Relaxed structures from a DFT study of Ru on Cu's site at the top of the slip by 1/6[11-2] on (111) in Cu (Fm-3m)

They can include metastable forms and reference structures, such as a clean host or a free molecule. Learned potentials proposed many of the starting structures, and made any amorphous part.

A guest at one site (Cu131Ru), relaxed in r2SCAN with the slip held:
132
Lattice="7.5852 -4.3793 0 0 8.7586 0 -0.5942 -0.343 22.775" pbc="T T T"
Cu 6.321 -3.648 0.995
Cu 2.528 -1.458 0.993
Cu 5.056 -1.46 0.995
Cu 1.264 0.73 0.995
Cu 3.793 0.729 0.994
Cu 6.321 0.731 0.995
Cu 0.001 2.919 0.993
Cu 2.528 2.92 0.994
Cu 5.056 2.919 0.992
Cu 1.264 5.109 0.995
Cu 3.793 5.109 0.995
Cu 0.001 7.298 0.995
Cu 5.057 -2.919 3.062
Cu 1.264 -0.73 3.059
Cu 3.792 -0.731 3.057
Cu 6.323 -0.731 3.055
Cu 0 1.46 3.059
Cu 2.529 1.46 3.053
Cu 5.056 1.46 3.056
Cu 1.263 3.65 3.057
Cu 3.792 3.649 3.056
Cu 6.32 3.649 3.054
Cu 0.001 5.839 3.062
Cu 2.529 5.841 3.055
Cu 3.792 -2.185 5.125
Cu 6.324 -2.19 5.126
Cu -0.003 -0.002 5.12
Cu 2.529 0 5.118
Cu 5.06 -0.003 5.117
Cu 1.265 2.19 5.118
Cu 3.793 2.19 5.116
Cu 6.317 2.187 5.121
Cu 0.004 4.377 5.125
Cu 2.528 4.384 5.117
Cu 5.052 4.377 5.121
Cu 1.265 6.572 5.126
Cu 6.311 -3.655 7.183
Cu 2.529 -1.453 7.194
Cu 5.062 -1.459 7.19
Cu 1.256 0.725 7.176
Cu 3.803 0.725 7.173
Cu 6.329 0.724 7.183
Cu 0.006 2.916 7.194
Cu 2.529 2.931 7.173
Cu 5.053 2.917 7.184
Cu 1.267 5.113 7.19
Cu 3.791 5.119 7.183
Cu -0.009 7.293 7.183
Cu 5.091 1.455 9.246
Cu 3.805 3.681 9.246
Cu 5.054 -2.916 9.255
Cu 1.239 -0.755 9.251
Cu 3.808 -0.742 9.272
Cu 6.329 -0.733 9.257
Cu -0.034 1.45 9.251
Ru 2.532 1.462 9.286
Cu 6.31 3.643 9.254
Cu 1.261 3.669 9.272
Cu 0.002 5.835 9.255
Cu 2.529 5.847 9.257
Cu 4.472 -1.818 11.39
Cu 6.995 -1.797 11.383
Cu 0.688 0.397 11.365
Cu 3.209 0.36 11.433
Cu 5.723 0.384 11.383
Cu 1.916 2.599 11.433
Cu 4.443 2.565 11.358
Cu 6.992 2.58 11.377
Cu 0.662 4.782 11.39
Cu 3.194 4.765 11.383
Cu 5.73 4.765 11.377
Cu 1.941 6.957 11.383
Cu 6.993 -3.263 13.444
Cu 5.727 -1.073 13.449
Cu 6.986 1.121 13.448
Cu 5.723 3.304 13.433
Cu 1.934 5.496 13.449
Cu 4.464 5.489 13.448
Cu 0.671 7.688 13.444
Cu 3.204 -1.083 13.469
Cu 1.933 1.116 13.46
Cu 4.466 1.118 13.46
Cu 0.664 3.317 13.469
Cu 3.201 3.308 13.46
Cu 5.726 -2.532 15.511
Cu 1.933 -0.344 15.516
Cu 4.463 -0.342 15.52
Cu 6.986 -0.339 15.52
Cu 0.669 1.846 15.516
Cu 3.198 1.846 15.521
Cu 5.729 1.851 15.513
Cu 1.935 4.036 15.52
Cu 4.468 4.036 15.513
Cu 6.99 4.036 15.51
Cu 0.67 6.224 15.511
Cu 3.199 6.22 15.52
Cu 4.462 -1.803 17.58
Cu 6.99 -1.803 17.577
Cu 0.668 0.386 17.578
Cu 3.198 0.386 17.581
Cu 5.726 0.39 17.581
Cu 1.933 2.577 17.581
Cu 4.463 2.577 17.577
Cu 6.993 2.576 17.577
Cu 0.67 4.766 17.58
Cu 3.201 4.764 17.581
Cu 5.727 4.768 17.577
Cu 1.934 6.956 17.577
Cu 6.991 -3.262 19.643
Cu 3.197 -1.073 19.644
Cu 5.727 -1.072 19.639
Cu 1.933 1.116 19.641
Cu 4.462 1.118 19.644
Cu 6.992 1.117 19.644
Cu 0.669 3.305 19.644
Cu 3.199 3.305 19.644
Cu 5.728 3.307 19.638
Cu 1.935 5.496 19.639
Cu 4.463 5.497 19.644
Cu 0.67 7.686 19.643
Cu 5.726 -2.531 21.705
Cu 1.934 -0.342 21.705
Cu 4.463 -0.343 21.705
Cu 6.99 -0.343 21.707
Cu 0.67 1.846 21.705
Cu 3.197 1.846 21.706
Cu 5.728 1.848 21.705
Cu 1.934 4.037 21.705
Cu 4.464 4.037 21.705
Cu 6.99 4.036 21.706
Cu 0.671 6.225 21.705
Cu 3.198 6.225 21.707

A guest at one site (Cu131Ru), relaxed in r2SCAN with the slip held:
132
Lattice="7.5852 -4.3793 0 0 8.7586 0 -0.5942 -0.343 22.775" pbc="T T T"
Cu 6.321 -3.65 0.992
Cu 2.528 -1.46 0.991
Cu 5.059 -1.461 0.989
Cu 1.265 0.73 0.988
Cu 3.793 0.73 0.992
Cu 6.321 0.73 0.995
Cu 0 2.92 0.991
Cu 2.529 2.92 0.992
Cu 5.055 2.919 0.989
Cu 1.264 5.111 0.989
Cu 3.792 5.109 0.995
Cu -0.001 7.299 0.992
Cu 5.059 -2.921 3.058
Cu 1.264 -0.731 3.051
Cu 3.797 -0.733 3.051
Cu 6.324 -0.731 3.058
Cu -0.001 1.46 3.051
Cu 2.529 1.46 3.051
Cu 5.054 1.458 3.057
Cu 3.79 3.648 3.057
Cu 6.316 3.647 3.052
Cu 1.264 3.655 3.051
Cu 0 5.842 3.058
Cu 2.529 5.842 3.058
Cu 3.798 -2.193 5.122
Cu 6.323 -2.191 5.124
Cu -0.013 -0.008 5.102
Cu 2.542 -0.008 5.102
Cu 5.063 -0.003 5.122
Cu 1.264 2.205 5.102
Cu 3.791 2.189 5.124
Cu 6.316 2.186 5.122
Cu 0 4.385 5.122
Cu 2.529 4.386 5.122
Cu 5.051 4.377 5.122
Cu 1.264 6.571 5.124
Cu 6.296 -3.649 7.193
Cu 2.542 -1.481 7.193
Cu 5.058 -1.46 7.192
Ru 1.264 0.73 7.192
Cu 3.817 0.729 7.192
Cu 6.321 0.729 7.192
Cu -0.012 2.942 7.193
Cu 2.54 2.941 7.192
Cu 5.056 2.919 7.192
Cu 1.264 5.11 7.192
Cu 3.792 5.11 7.192
Cu -0.013 7.277 7.193
Cu 5.051 -2.918 9.263
Cu 1.264 -0.743 9.285
Cu 3.791 -0.729 9.263
Cu 6.316 -0.729 9.265
Cu -0.011 1.466 9.285
Cu 2.545 1.469 9.283
Cu 5.063 1.461 9.262
Cu 1.264 3.648 9.263
Cu 6.32 3.649 9.261
Cu 3.797 3.654 9.262
Cu -0.002 5.833 9.263
Cu 2.527 5.834 9.265
Cu 4.461 -1.803 11.382
Cu 6.987 -1.798 11.395
Cu 0.671 0.387 11.391
Cu 3.201 0.385 11.393
Cu 5.725 0.387 11.385
Cu 1.934 2.58 11.393
Cu 4.462 2.576 11.379
Cu 6.994 2.577 11.386
Cu 0.669 4.765 11.382
Cu 3.198 4.764 11.385
Cu 5.728 4.768 11.386
Cu 1.936 6.95 11.395
Cu 6.991 1.115 13.449
Cu 5.725 3.306 13.449
Cu 4.461 5.496 13.449
Cu 6.992 -3.263 13.452
Cu 3.2 -1.073 13.452
Cu 5.723 -1.072 13.455
Cu 1.934 1.117 13.454
Cu 4.465 1.119 13.452
Cu 0.67 3.307 13.452
Cu 3.201 3.308 13.452
Cu 1.933 5.492 13.455
Cu 0.67 7.687 13.452
Cu 5.727 -2.534 15.512
Cu 1.935 -0.344 15.515
Cu 4.462 -0.341 15.516
Cu 6.991 -0.344 15.515
Cu 0.67 1.847 15.515
Cu 3.199 1.847 15.513
Cu 5.728 1.846 15.515
Cu 1.936 4.035 15.516
Cu 4.463 4.038 15.515
Cu 6.99 4.036 15.513
Cu 0.669 6.226 15.512
Cu 3.198 6.226 15.515
Cu 4.464 -1.802 17.574
Cu 6.99 -1.804 17.578
Cu 0.669 0.386 17.575
Cu 3.198 0.388 17.578
Cu 5.727 0.386 17.578
Cu 1.934 2.575 17.578
Cu 4.463 2.577 17.575
Cu 6.991 2.577 17.578
Cu 0.671 4.767 17.574
Cu 3.198 4.767 17.578
Cu 5.727 4.766 17.578
Cu 1.933 6.956 17.578
Cu 6.992 -3.263 19.64
Cu 3.199 -1.073 19.639
Cu 5.725 -1.073 19.641
Cu 1.933 1.116 19.64
Cu 4.463 1.118 19.64
Cu 6.992 1.116 19.639
Cu 0.67 3.307 19.639
Cu 3.2 3.306 19.64
Cu 5.726 3.306 19.641
Cu 1.933 5.495 19.641
Cu 4.462 5.497 19.639
Cu 0.67 7.687 19.64
Cu 5.728 -2.533 21.702
Cu 1.935 -0.344 21.703
Cu 4.462 -0.342 21.704
Cu 6.99 -0.343 21.703
Cu 0.67 1.848 21.703
Cu 3.197 1.846 21.701
Cu 5.728 1.846 21.704
Cu 1.935 4.036 21.704
Cu 4.462 4.037 21.704
Cu 6.991 4.036 21.703
Cu 0.67 6.227 21.702
Cu 3.198 6.226 21.703

A guest at one site (Cu131Ru), relaxed in r2SCAN with the slip held:
132
Lattice="7.5852 -4.3793 0 0 8.7586 0 -0.5942 -0.343 22.775" pbc="T T T"
Cu 6.32 -3.649 0.985
Cu 2.533 -1.463 0.986
Cu 5.06 -1.461 0.992
Cu 1.265 0.73 0.986
Cu 3.79 0.728 0.992
Cu 6.32 0.733 0.992
Cu 0 2.925 0.986
Cu 2.525 2.918 0.992
Cu 5.052 2.917 0.987
Cu 1.264 5.112 0.992
Cu 3.795 5.107 0.992
Cu 0 7.298 0.985
Cu 1.277 -0.738 3.037
Cu 0 1.475 3.037
Cu 6.308 3.642 3.037
Cu 5.059 -2.921 3.059
Cu 3.798 -0.733 3.057
Cu 6.321 -0.724 3.056
Cu 2.527 1.459 3.059
Cu 5.051 1.456 3.057
Cu 3.787 3.646 3.057
Cu 1.265 3.656 3.057
Cu 0 5.841 3.059
Cu 2.534 5.836 3.056
Cu 3.793 -2.19 5.127
Cu 6.308 -2.168 5.128
Ru 0 0 5.127
Cu 2.554 0 5.127
Cu 5.057 0 5.127
Cu 1.277 2.212 5.127
Cu 3.792 2.19 5.127
Cu 6.308 2.168 5.128
Cu 0 4.379 5.127
Cu 2.528 4.38 5.127
Cu 5.032 4.379 5.128
Cu 1.277 6.547 5.128
Cu 6.308 -3.642 7.217
Cu 2.527 -1.458 7.196
Cu 5.051 -1.457 7.198
Cu 1.277 0.737 7.217
Cu 3.798 0.733 7.197
Cu 6.32 0.723 7.198
Cu 0 2.918 7.196
Cu 2.534 2.923 7.197
Cu 5.058 2.92 7.195
Cu 1.264 5.103 7.198
Cu 3.787 5.112 7.198
Cu 0 7.284 7.217
Cu 5.052 -2.917 9.27
Cu 1.265 -0.73 9.27
Cu 3.791 -0.729 9.264
Cu 6.321 -0.733 9.264
Cu 0 1.46 9.27
Cu 2.534 1.463 9.268
Cu 5.06 1.461 9.263
Cu 1.264 3.647 9.264
Cu 6.319 3.649 9.269
Cu 3.795 3.651 9.263
Cu -0.001 5.834 9.27
Cu 2.526 5.84 9.264
Cu 4.46 -1.801 11.388
Cu 6.991 -1.802 11.387
Cu 0.67 0.387 11.388
Cu 3.2 0.387 11.385
Cu 5.727 0.385 11.382
Cu 1.936 2.578 11.385
Cu 4.461 2.576 11.385
Cu 6.992 2.578 11.386
Cu 0.67 4.763 11.388
Cu 3.197 4.767 11.382
Cu 5.728 4.766 11.386
Cu 1.935 6.955 11.387
Cu 5.726 -1.074 13.45
Cu 1.935 1.117 13.448
Cu 6.99 1.117 13.447
Cu 5.726 3.306 13.449
Cu 1.933 5.496 13.45
Cu 4.463 5.495 13.447
Cu 6.991 -3.262 13.451
Cu 3.198 -1.071 13.451
Cu 4.464 1.116 13.45
Cu 0.671 3.305 13.451
Cu 3.198 3.308 13.45
Cu 0.671 7.685 13.451
Cu 5.726 -2.534 15.513
Cu 1.934 -0.342 15.513
Cu 4.463 -0.343 15.513
Cu 6.992 -0.343 15.509
Cu 0.67 1.846 15.513
Cu 3.199 1.847 15.51
Cu 5.727 1.847 15.513
Cu 1.934 4.037 15.513
Cu 4.463 4.036 15.513
Cu 6.991 4.036 15.51
Cu 0.669 6.226 15.513
Cu 3.199 6.226 15.509
Cu 4.461 -1.803 17.576
Cu 6.991 -1.802 17.574
Cu 0.669 0.386 17.575
Cu 3.199 0.388 17.575
Cu 5.728 0.386 17.574
Cu 1.935 2.577 17.575
Cu 4.462 2.576 17.575
Cu 6.991 2.578 17.575
Cu 0.669 4.765 17.576
Cu 3.198 4.767 17.574
Cu 5.728 4.766 17.575
Cu 1.935 6.956 17.574
Cu 6.991 -3.262 19.638
Cu 3.198 -1.072 19.638
Cu 5.726 -1.073 19.638
Cu 1.933 1.116 19.636
Cu 4.464 1.116 19.638
Cu 6.991 1.118 19.637
Cu 0.67 3.306 19.638
Cu 3.198 3.308 19.638
Cu 5.727 3.306 19.638
Cu 1.934 5.496 19.638
Cu 4.463 5.495 19.637
Cu 0.671 7.685 19.638
Cu 5.727 -2.532 21.701
Cu 1.934 -0.343 21.701
Cu 4.463 -0.343 21.704
Cu 6.991 -0.341 21.698
Cu 0.67 1.847 21.701
Cu 3.197 1.846 21.698
Cu 5.726 1.847 21.702
Cu 1.934 4.036 21.704
Cu 4.462 4.036 21.702
Cu 6.991 4.036 21.697
Cu 0.67 6.226 21.701
Cu 3.2 6.225 21.698

A guest at one site (Cu131Ru), relaxed in r2SCAN with the slip held:
132
Lattice="7.5852 -4.3793 0 0 8.7586 0 -0.5942 -0.343 22.775" pbc="T T T"
Cu 6.296 -3.649 0.997
Cu 2.541 -1.482 0.997
Cu 5.057 -1.46 0.997
Ru 1.264 0.73 0.997
Cu 3.818 0.73 0.996
Cu 6.321 0.73 0.997
Cu -0.013 2.942 0.997
Cu 2.541 2.942 0.996
Cu 5.057 2.92 0.997
Cu 1.264 5.109 0.997
Cu 3.792 5.109 0.997
Cu -0.012 7.277 0.997
Cu 5.051 -2.917 3.068
Cu 1.265 -0.745 3.087
Cu 3.791 -0.728 3.065
Cu 6.315 -0.727 3.068
Cu -0.013 1.468 3.087
Cu 2.541 1.467 3.087
Cu 5.063 1.463 3.068
Cu 1.265 3.647 3.065
Cu 3.798 3.653 3.068
Cu 6.323 3.65 3.065
Cu 0 5.833 3.068
Cu 2.528 5.833 3.068
Cu 3.79 -2.188 5.132
Cu 6.316 -2.187 5.139
Cu -0.001 0 5.138
Cu 2.529 -0.001 5.139
Cu 5.055 0.002 5.132
Cu 1.264 2.19 5.139
Cu 3.797 2.192 5.137
Cu 6.324 2.191 5.132
Cu 0 4.376 5.132
Cu 2.529 4.377 5.132
Cu 5.059 4.381 5.132
Cu 1.264 6.563 5.139
Cu 6.321 -3.65 7.197
Cu 2.529 -1.46 7.197
Cu 5.055 -1.459 7.2
Cu 1.264 0.73 7.201
Cu 3.793 0.731 7.197
Cu 6.321 0.73 7.194
Cu 0 2.92 7.197
Cu 2.529 2.919 7.197
Cu 5.059 2.921 7.2
Cu 1.264 5.107 7.2
Cu 3.792 5.109 7.194
Cu 0 7.299 7.197
Cu 5.057 -2.92 9.261
Cu 1.265 -0.731 9.262
Cu 3.792 -0.729 9.263
Cu 6.321 -0.729 9.261
Cu -0.001 1.461 9.262
Cu 2.529 1.46 9.262
Cu 5.057 1.459 9.261
Cu 1.264 3.648 9.263
Cu 3.792 3.65 9.261
Cu 6.322 3.65 9.264
Cu -0.001 5.839 9.261
Cu 2.529 5.839 9.261
Cu 4.464 -1.802 11.378
Cu 6.991 -1.803 11.382
Cu 0.669 0.386 11.379
Cu 3.198 0.387 11.382
Cu 5.727 0.387 11.382
Cu 1.934 2.576 11.382
Cu 4.463 2.577 11.378
Cu 6.991 2.576 11.383
Cu 0.671 4.767 11.378
Cu 3.198 4.766 11.382
Cu 5.727 4.766 11.383
Cu 1.934 6.956 11.382
Cu 6.992 -3.263 13.445
Cu 3.199 -1.073 13.444
Cu 5.725 -1.073 13.446
Cu 1.933 1.116 13.445
Cu 4.463 1.118 13.445
Cu 6.992 1.116 13.445
Cu 0.67 3.307 13.444
Cu 3.2 3.306 13.445
Cu 5.726 3.306 13.446
Cu 1.933 5.495 13.446
Cu 4.462 5.497 13.445
Cu 0.67 7.687 13.445
Cu 5.728 -2.533 15.507
Cu 1.935 -0.344 15.508
Cu 4.462 -0.342 15.508
Cu 6.99 -0.343 15.508
Cu 0.67 1.848 15.508
Cu 3.197 1.846 15.506
Cu 5.728 1.846 15.508
Cu 1.935 4.036 15.508
Cu 4.463 4.037 15.508
Cu 6.991 4.036 15.508
Cu 0.67 6.227 15.507
Cu 3.198 6.226 15.508
Cu 4.464 -1.804 17.568
Cu 6.991 -1.803 17.571
Cu 0.67 0.387 17.567
Cu 3.199 0.387 17.571
Cu 5.727 0.387 17.574
Cu 1.935 2.577 17.571
Cu 4.461 2.576 17.568
Cu 6.991 2.576 17.571
Cu 0.67 4.768 17.568
Cu 3.198 4.766 17.574
Cu 5.727 4.766 17.571
Cu 1.934 6.955 17.571
Cu 6.991 -3.262 19.63
Cu 3.203 -1.076 19.63
Cu 5.73 -1.074 19.637
Cu 1.935 1.117 19.631
Cu 4.46 1.115 19.636
Cu 6.991 1.12 19.636
Cu 0.67 3.312 19.63
Cu 3.195 3.305 19.636
Cu 5.722 3.304 19.631
Cu 1.934 5.499 19.637
Cu 4.465 5.494 19.636
Cu 0.67 7.685 19.63
Cu 5.729 -2.534 21.703
Cu 1.947 -0.351 21.682
Cu 4.468 -0.346 21.701
Cu 6.991 -0.337 21.701
Cu 3.197 1.846 21.703
Cu 5.721 1.843 21.701
Cu 0.67 1.862 21.682
Cu 1.935 4.043 21.701
Cu 4.457 4.033 21.701
Cu 6.978 4.029 21.682
Cu 0.67 6.228 21.703
Cu 3.204 6.223 21.701

A guest at one site (Cu131Ru), relaxed in r2SCAN with the slip held:
132
Lattice="7.5852 -4.3793 0 0 8.7586 0 -0.5942 -0.343 22.775" pbc="T T T"
Cu 6.327 -3.646 1.002
Cu 2.528 -1.466 1.002
Cu 5.057 -1.466 1.003
Cu 1.266 0.731 1
Cu 3.793 0.715 1.022
Cu 6.319 0.731 1
Cu -0.006 2.922 1.002
Cu 2.515 2.927 1.022
Cu 5.07 2.927 1.022
Cu 1.259 5.112 1.003
Cu 3.793 5.107 1
Cu 0.006 7.302 1.002
Cu 5.057 -2.922 3.067
Cu 1.267 -0.729 3.067
Cu 3.793 -0.735 3.073
Cu 6.318 -0.729 3.067
Cu 0.003 1.462 3.067
Cu 2.528 1.459 3.073
Cu 5.057 1.459 3.074
Cu 1.259 3.652 3.073
Cu 3.792 3.65 3.074
Cu 6.326 3.652 3.072
Cu -0.002 5.841 3.067
Cu 2.528 5.836 3.067
Cu 3.793 -2.192 5.135
Cu 6.321 -2.189 5.13
Cu 0.002 0.001 5.136
Cu 2.528 0 5.132
Cu 5.057 0 5.133
Cu 1.264 2.189 5.132
Cu 3.792 2.189 5.137
Cu 6.321 2.19 5.132
Cu -0.002 4.38 5.135
Cu 2.528 4.38 5.133
Cu 5.057 4.379 5.132
Cu 1.264 6.569 5.13
Cu 6.32 -3.649 7.195
Cu 2.528 -1.459 7.195
Cu 5.057 -1.46 7.195
Cu 1.265 0.731 7.197
Cu 3.793 0.729 7.196
Cu 6.32 0.731 7.196
Cu 0 2.919 7.195
Cu 2.528 2.92 7.196
Cu 5.057 2.92 7.195
Cu 1.265 5.109 7.195
Cu 3.793 5.108 7.196
Cu 0 7.298 7.195
Cu 5.056 -2.919 9.26
Cu 1.263 -0.73 9.26
Cu 3.792 -0.73 9.26
Cu 6.322 -0.729 9.258
Cu -0.001 1.459 9.26
Cu 2.529 1.46 9.26
Cu 5.056 1.46 9.26
Cu 1.264 3.649 9.26
Cu 3.793 3.649 9.26
Cu 6.321 3.65 9.259
Cu 0 5.838 9.26
Cu 2.529 5.84 9.258
Cu 4.462 -1.804 11.38
Cu 6.991 -1.802 11.378
Cu 0.67 0.387 11.379
Cu 3.198 0.387 11.379
Cu 5.727 0.387 11.378
Cu 1.935 2.576 11.379
Cu 4.461 2.576 11.378
Cu 6.992 2.577 11.378
Cu 0.669 4.766 11.38
Cu 3.199 4.767 11.378
Cu 5.728 4.766 11.378
Cu 1.935 6.955 11.378
Cu 6.991 -3.261 13.443
Cu 3.198 -1.072 13.442
Cu 5.726 -1.073 13.443
Cu 1.934 1.117 13.443
Cu 4.463 1.116 13.443
Cu 6.991 1.118 13.443
Cu 0.671 3.306 13.442
Cu 3.198 3.307 13.443
Cu 5.726 3.306 13.441
Cu 1.934 5.496 13.443
Cu 4.463 5.495 13.443
Cu 0.671 7.685 13.443
Cu 5.727 -2.533 15.509
Cu 1.934 -0.343 15.506
Cu 4.463 -0.343 15.505
Cu 6.993 -0.344 15.503
Cu 0.67 1.846 15.506
Cu 3.199 1.847 15.502
Cu 5.727 1.847 15.506
Cu 1.934 4.037 15.505
Cu 4.463 4.036 15.506
Cu 6.989 4.035 15.502
Cu 0.67 6.226 15.509
Cu 3.198 6.228 15.503
Cu 4.463 -1.8 17.571
Cu 6.993 -1.805 17.571
Cu 0.665 0.384 17.566
Cu 3.199 0.386 17.564
Cu 5.732 0.384 17.565
Cu 1.934 2.577 17.564
Cu 4.463 2.577 17.565
Cu 6.988 2.575 17.571
Cu 0.673 4.765 17.571
Cu 3.198 4.772 17.565
Cu 5.724 4.765 17.571
Cu 1.934 6.959 17.571
Cu 6.985 -3.266 19.636
Cu 3.198 -1.071 19.638
Cu 5.732 -1.076 19.635
Cu 1.921 1.109 19.616
Cu 4.476 1.109 19.616
Cu 6.997 1.114 19.636
Cu 0.672 3.305 19.638
Cu 3.198 3.322 19.616
Cu 5.725 3.305 19.638
Cu 1.934 5.502 19.635
Cu 4.463 5.503 19.636
Cu 0.664 7.682 19.636
Cu 5.727 -2.532 21.707
Cu 1.922 -0.365 21.707
Cu 4.475 -0.365 21.707
Cu 6.991 -0.343 21.707
Cu 0.645 1.847 21.707
Ru 3.198 1.847 21.707
Cu 5.752 1.846 21.706
Cu 6.991 4.036 21.707
Cu 1.922 4.058 21.707
Cu 4.475 4.058 21.706
Cu 0.67 6.226 21.707
Cu 3.198 6.226 21.707
